Relaxed surfaces of LiLu2CuSe4 (R3m)

Miller indices refer to the conventional cell with roughly a = 4.0 Å, c = 38.6 Å. A slab's termination, or an adsorbate's site, needn't be the most stable one. Unless it was free, the lattice is the bulk crystal's, which may come from another functional.

A (11-20) slab (6 Cu, 6 Li, 12 Lu and 24 Se atoms), relaxed in r2SCAN+rVV10:
48
Lattice="6.8926 0 0 2.2975 12.767 0 0 0 25.1886" pbc="T T F"
Se 6.662 4.703 7.363
Se 2.303 1.724 7.525
Se 2.408 8.061 7.471
Se 6.788 11.038 7.512
Lu 4.452 3.289 7.903
Lu 4.648 9.54 7.926
Li 0.266 0.232 8.037
Cu 7.41 6.784 8.128
Li 3.459 0.076 9.178
Lu 1.022 3.322 9.412
Cu 3.41 7.196 9.45
Lu 8.04 9.597 9.43
Se 5.669 1.614 9.61
Se 5.796 7.849 9.644
Se 3.317 4.825 9.696
Se 3.459 11.169 9.661
Se 2.186 1.644 11.539
Se 6.787 4.758 11.538
Se 2.339 7.941 11.556
Se 6.929 11.139 11.571
Lu 4.482 3.246 11.709
Cu 6.954 7.119 11.697
Lu 4.649 9.581 11.701
Li 6.856 0.135 11.827
Li 3.41 0.135 13.362
Lu 1.036 3.246 13.479
Cu 3.507 7.119 13.492
Lu 8.096 9.581 13.487
Se 5.632 1.644 13.65
Se 5.785 7.941 13.632
Se 3.482 11.139 13.618
Se 3.341 4.758 13.65
Se 6.763 4.825 15.493
Se 2.35 7.849 15.544
Se 6.905 11.169 15.528
Se 2.222 1.614 15.579
Cu 6.856 7.196 15.739
Lu 4.468 3.322 15.777
Lu 4.594 9.597 15.759
Li 6.905 0.076 16.01
Cu 3.964 6.784 17.061
Li 3.712 0.232 17.151
Lu 1.006 3.289 17.285
Lu 8.095 9.54 17.262
Se 5.749 1.724 17.664
Se 5.854 8.061 17.718
Se 3.342 11.038 17.677
Se 3.216 4.703 17.825

A (1 0 -1 10) slab (4 Cu, 4 Li, 8 Lu and 16 Se atoms), relaxed in r2SCAN+rVV10 with the first 10 atoms held:
32
Lattice="3.9795 0 0 0 17.1745 0 0 0 25.1449" pbc="T T F"
Se 1.99 6.655 10.627
Se 0 3.533 11.892
Lu 1.99 1.642 12.048
Se 0 16.824 12.295
Li 1.99 14.988 12.401
Se 0 12.89 12.744
Cu 1.99 7.603 12.865
Lu 1.99 10.969 12.927
Se 0 8.96 13.189
Se 1.99 5.838 14.454
Se 0 8.262 7.591
Se 0 4.415 7.786
Lu 1.99 6.441 7.965
Cu 1.99 3.441 8.658
Se 1.99 1.163 9.278
Se 1.99 14.566 9.613
Lu 0 16.432 9.646
Li 0 12.764 10.023
Cu 0 5.113 10.096
Se 1.99 10.672 10.177
Lu 0 8.754 10.276
Lu 0 3.945 14.628
Se 1.99 1.926 14.896
Li 0 16.872 14.939
Lu 0 13.272 15.373
Cu 0 9.867 15.507
Se 1.99 15.153 15.477
Se 1.99 11.324 15.751
Lu 1.99 6.49 17.032
Li 1.99 2.931 17.248
Se 0 8.251 17.283
Se 0 4.404 17.468

A (10-17) slab (4 Cu, 4 Li, 8 Lu and 16 Se atoms), relaxed in r2SCAN+rVV10 with the first 16 atoms held:
32
Lattice="3.9795 0 0 -1.9897 15.0884 0 0 0 25.2538" pbc="T T F"
Cu 1.99 7.867 10.536
Se 0 9.149 11.086
Lu 1.99 11.173 11.169
Li 0 0.136 11.333
Se 0 13.098 11.314
Se 1.99 1.962 11.54
Lu 0 3.968 11.634
Se 1.99 5.858 11.802
Cu 0 9.704 13.452
Se 1.99 10.986 14.002
Lu 0 13.01 14.085
Li 1.99 1.972 14.249
Se 1.99 14.935 14.23
Se 0 3.799 14.456
Lu 1.99 5.805 14.55
Se 0 7.694 14.718
Se 1.99 7.447 8.04
Se 1.99 11.28 8.349
Lu 0 9.351 8.435
Se 0 0.178 8.504
Cu 0 6.275 8.574
Li 0 13.478 8.692
Se 0 3.945 8.778
Lu 1.99 2.016 8.871
Cu 1.99 11.461 16.539
Se 0 12.873 16.876
Lu 1.99 14.914 16.902
Se 1.99 1.629 17.249
Li 0 3.71 17.167
Se 1.99 5.686 17.357
Lu 0 7.756 17.392
Se 1.99 9.502 17.884
